Relaxed structures from a DFT study of gaseous FeI2(CO)4; name: tetracarbonyldiiodoiron

They can include metastable forms and fragments. An ion may have rearranged or come apart. Learned potentials proposed many of the starting structures.

The neutral form of FeI2(CO)4 (4 C, 1 Fe, 2 I and 4 O atoms, singlet), relaxed in ωB97X-D3(BJ):
11
pbc="F F F"
Fe 0 0 0
I -0.508 -0.136 2.514
I 0.508 0.135 -2.514
C 0.282 -1.837 -0.044
O 0.451 -2.949 -0.071
C 1.801 0.269 0.375
O 2.891 0.431 0.603
C -1.8 -0.269 -0.376
O -2.891 -0.43 -0.603
C -0.282 1.837 0.044
O -0.451 2.949 0.072

The cation of FeI2(CO)4 (4 C, 1 Fe, 2 I and 4 O atoms, charge +1, doublet), relaxed in ωB97X-D3(BJ):
11
pbc="F F F"
Fe 0.02 -0.115 -0.078
I 0.572 -0.949 -2.446
I 0.053 -2.685 -0.014
C 0.084 1.684 -0.513
O 0.126 2.766 -0.804
C -1.803 -0.24 -0.555
O -2.879 -0.338 -0.853
C 1.874 -0.172 0.273
O 2.977 -0.227 0.466
C -0.388 0.091 1.717
O -0.635 0.187 2.807

The anion of FeI2(CO)4 (4 C, 1 Fe, 2 I and 4 O atoms, charge -1, doublet), relaxed in ωB97X-D3(BJ):
11
pbc="F F F"
Fe 0.009 0.001 -0.036
I -0.698 -0.082 2.986
I 0.674 0.076 -2.894
C 0.241 -1.84 0.005
O 0.384 -2.963 0.023
C 1.796 0.238 0.405
O 2.889 0.383 0.666
C -1.789 -0.236 -0.433
O -2.884 -0.382 -0.682
C -0.237 1.841 -0.021
O -0.385 2.964 -0.018
